Relaxed structures: Sr6SiGeO2

In Sr6SiGeO2 at 2 GPa, every Sr atom was replaced by Ca or Ba. Each began in the structure of Sr6SiGeO2, and the atoms and the lattice relaxed at 2 GPa within its symmetry.

Sr6SiGeO2 (Imm2), at 2 GPa, relaxed in HSE06 (our DFT code):
{"group": "Imm2", "cell": {"a": 7.024, "b": 9.951, "c": 7.068}, "sites": [["Ge", "2a", 0, 0, 0.5034], ["O", "4d", 0, 0.25, 0], ["Si", "2b", 0, 0.5, 0.4963], ["Sr", "2a", 0, 0, 0.0581], ["Sr", "2b", 0, 0.5, 0.9409], ["Sr", "8e", 0.2497, 0.2803, 0.2503]]}

Sr6SiGeO2 (Imm2), at 2 GPa, relaxed in PBEsol (VASP):
{"group": "Imm2", "cell": {"a": 6.972, "b": 9.873, "c": 7.02}, "sites": [["Ge", "2a", 0, 0, 0.5043], ["O", "4d", 0, 0.25, 0], ["Si", "2b", 0, 0.5, 0.4957], ["Sr", "2a", 0, 0, 0.0616], ["Sr", "2b", 0, 0.5, 0.938], ["Sr", "8e", 0.2499, 0.282, 0.2501]]}

Sr6SiGeO2 (Imm2), at 2 GPa, relaxed in LDA (our DFT code):
{"group": "Imm2", "cell": {"a": 6.88, "b": 9.736, "c": 6.928}, "sites": [["Ge", "2a", 0, 0, 0.5039], ["O", "4d", 0, 0.25, 0], ["Si", "2b", 0, 0.5, 0.4963], ["Sr", "2a", 0, 0, 0.06], ["Sr", "2b", 0, 0.5, 0.9402], ["Sr", "8e", 0.2499, 0.2191, 0.7499]]}

Sr6SiGeO2 (Imm2), at 2 GPa, relaxed in vdW-DF3-opt1 (Quantum ESPRESSO):
{"group": "Imm2", "cell": {"a": 6.959, "b": 9.854, "c": 7.012}, "sites": [["Ge", "2a", 0, 0, 0.5044], ["O", "4d", 0, 0.25, 0], ["Si", "2b", 0, 0.5, 0.4961], ["Sr", "2a", 0, 0, 0.0626], ["Sr", "2b", 0, 0.5, 0.9381], ["Sr", "8e", 0.2498, 0.2178, 0.7497]]}

Sr6SiGeO2 (Imm2), at 2 GPa, relaxed in r2SCAN+SOC (our DFT code):
{"group": "Imm2", "cell": {"a": 7.025, "b": 9.955, "c": 7.073}, "sites": [["Ge", "2a", 0, 0, 0.5038], ["O", "4d", 0, 0.25, 0], ["Si", "2b", 0, 0.5, 0.4962], ["Sr", "2a", 0, 0, 0.06], ["Sr", "2b", 0, 0.5, 0.9402], ["Sr", "8e", 0.25, 0.219, 0.75]]}

Sr6SiGeO2 (Imm2), at 2 GPa, relaxed in HISS (our DFT code):
{"group": "Imm2", "cell": {"a": 7.008, "b": 9.926, "c": 7.051}, "sites": [["Ge", "2a", 0, 0, 0.5029], ["O", "4d", 0, 0.25, 0], ["Si", "2b", 0, 0.5, 0.4969], ["Sr", "2a", 0, 0, 0.0556], ["Sr", "2b", 0, 0.5, 0.9437], ["Sr", "8e", 0.2498, 0.2788, 0.2502]]}

Ca6SiGeO2 (Imm2), at 2 GPa, relaxed in HSE06 (our DFT code):
{"group": "Imm2", "cell": {"a": 6.59, "b": 9.321, "c": 6.61}, "sites": [["Ca", "2a", 0, 0, 0.0326], ["Ca", "2b", 0, 0.5, 0.9668], ["Ca", "8e", 0.2499, 0.2666, 0.2501], ["Ge", "2a", 0, 0, 0.5005], ["O", "4d", 0, 0.25, 0], ["Si", "2b", 0, 0.5, 0.4995]]}

Ca6SiGeO2 (Imm2), at 2 GPa, relaxed in PBEsol (VASP):
{"group": "Imm2", "cell": {"a": 6.536, "b": 9.241, "c": 6.558}, "sites": [["Ca", "2a", 0, 0, 0.0341], ["Ca", "2b", 0, 0.5, 0.9659], ["Ca", "8e", 0.25, 0.2673, 0.25], ["Ge", "2a", 0, 0, 0.5006], ["O", "4d", 0, 0.25, 0], ["Si", "2b", 0, 0.5, 0.4995]]}

Ca6SiGeO2 (Imm2), at 2 GPa, relaxed in r2SCAN (our DFT code):
{"group": "Imm2", "cell": {"a": 6.577, "b": 9.304, "c": 6.601}, "sites": [["Ca", "2a", 0, 0, 0.0351], ["Ca", "2b", 0, 0.5, 0.9651], ["Ca", "8e", 0.2499, 0.2322, 0.7499], ["Ge", "2a", 0, 0, 0.5007], ["O", "4d", 0, 0.25, 0], ["Si", "2b", 0, 0.5, 0.4994]]}

Ca6SiGeO2 (Imm2), at 2 GPa, relaxed in LDA (our DFT code):
{"group": "Imm2", "cell": {"a": 6.445, "b": 9.112, "c": 6.463}, "sites": [["Ca", "2a", 0, 0, 0.0307], ["Ca", "2b", 0, 0.5, 0.9696], ["Ca", "8e", 0.2499, 0.2346, 0.7499], ["Ge", "2a", 0, 0, 0.5004], ["O", "4d", 0, 0.25, 0], ["Si", "2b", 0, 0.5, 0.4997]]}

Ca6SiGeO2 (Imm2), at 2 GPa, relaxed in vdW-DF3-opt1 (Quantum ESPRESSO):
{"group": "Imm2", "cell": {"a": 6.522, "b": 9.224, "c": 6.548}, "sites": [["Ca", "2a", 0, 0, 0.0375], ["Ca", "2b", 0, 0.5, 0.9632], ["Ca", "8e", 0.2498, 0.2312, 0.7497], ["Ge", "2a", 0, 0, 0.5009], ["O", "4d", 0, 0.25, 0], ["Si", "2b", 0, 0.5, 0.4994]]}

Ca6SiGeO2 (Imm2), at 2 GPa, relaxed in r2SCAN+SOC (our DFT code):
{"group": "Imm2", "cell": {"a": 6.577, "b": 9.304, "c": 6.601}, "sites": [["Ca", "2a", 0, 0, 0.0352], ["Ca", "2b", 0, 0.5, 0.9651], ["Ca", "8e", 0.2499, 0.2322, 0.7499], ["Ge", "2a", 0, 0, 0.5007], ["O", "4d", 0, 0.25, 0], ["Si", "2b", 0, 0.5, 0.4994]]}

Ba6SiGeO2 (Imm2), at 2 GPa, relaxed in HSE06 (our DFT code):
{"group": "Imm2", "cell": {"a": 7.45, "b": 10.593, "c": 7.471}, "sites": [["Ba", "2a", 0, 0, 0.0766], ["Ba", "2b", 0, 0.5, 0.9216], ["Ba", "8e", 0.2494, 0.29, 0.2507], ["Ge", "2a", 0, 0, 0.5097], ["O", "4d", 0, 0.25, 0.9998], ["Si", "2b", 0, 0.5, 0.4898]]}

Ba6SiGeO2 (Imm2), at 2 GPa, relaxed in PBEsol (VASP):
{"group": "Imm2", "cell": {"a": 7.357, "b": 10.436, "c": 7.386}, "sites": [["Ba", "2a", 0, 0, 0.9204], ["Ba", "2b", 0, 0.5, 0.0783], ["Ba", "8e", 0.2495, 0.2098, 0.2505], ["Ge", "2b", 0, 0.5, 0.5105], ["O", "4d", 0, 0.25, 0.9999], ["Si", "2a", 0, 0, 0.4891]]}

Ba6SiGeO2 (Imm2), at 2 GPa, relaxed in r2SCAN (our DFT code):
{"group": "Imm2", "cell": {"a": 7.457, "b": 10.599, "c": 7.487}, "sites": [["Ba", "2a", 0, 0, 0.9211], ["Ba", "2b", 0, 0.5, 0.0785], ["Ba", "8e", 0.2498, 0.2095, 0.2501], ["Ge", "2b", 0, 0.5, 0.51], ["O", "4d", 0, 0.25, 0.9999], ["Si", "2a", 0, 0, 0.49]]}

Ba6SiGeO2 (Imm2), at 2 GPa, relaxed in LDA (our DFT code):
{"group": "Imm2", "cell": {"a": 7.281, "b": 10.317, "c": 7.316}, "sites": [["Ba", "2a", 0, 0, 0.0788], ["Ba", "2b", 0, 0.5, 0.9206], ["Ba", "8e", 0.2497, 0.29, 0.2502], ["Ge", "2a", 0, 0, 0.5108], ["O", "4d", 0, 0.25, 0.9998], ["Si", "2b", 0, 0.5, 0.4893]]}

Ba6SiGeO2 (Imm2), at 2 GPa, relaxed in vdW-DF3-opt1 (Quantum ESPRESSO):
{"group": "Imm2", "cell": {"a": 7.394, "b": 10.483, "c": 7.43}, "sites": [["Ba", "2a", 0, 0, 0.9189], ["Ba", "2b", 0, 0.5, 0.0811], ["Ba", "8e", 0.25, 0.2087, 0.25], ["Ge", "2b", 0, 0.5, 0.5107], ["O", "4d", 0, 0.25, 0], ["Si", "2a", 0, 0, 0.4893]]}

Ba6SiGeO2 (Imm2), at 2 GPa, relaxed in r2SCAN+SOC (our DFT code):
{"group": "Imm2", "cell": {"a": 7.456, "b": 10.598, "c": 7.486}, "sites": [["Ba", "2a", 0, 0, 0.9211], ["Ba", "2b", 0, 0.5, 0.0785], ["Ba", "8e", 0.2498, 0.2095, 0.2501], ["Ge", "2b", 0, 0.5, 0.51], ["O", "4d", 0, 0.25, 0.9999], ["Si", "2a", 0, 0, 0.49]]}

Ba6SiGeO2 (Imm2), at 2 GPa, relaxed in HISS (our DFT code):
{"group": "Imm2", "cell": {"a": 7.438, "b": 10.572, "c": 7.466}, "sites": [["Ba", "2a", 0, 0, 0.9237], ["Ba", "2b", 0, 0.5, 0.075], ["Ba", "8e", 0.2496, 0.2109, 0.2504], ["Ge", "2b", 0, 0.5, 0.5088], ["O", "4d", 0, 0.25, 0.9999], ["Si", "2a", 0, 0, 0.4911]]}
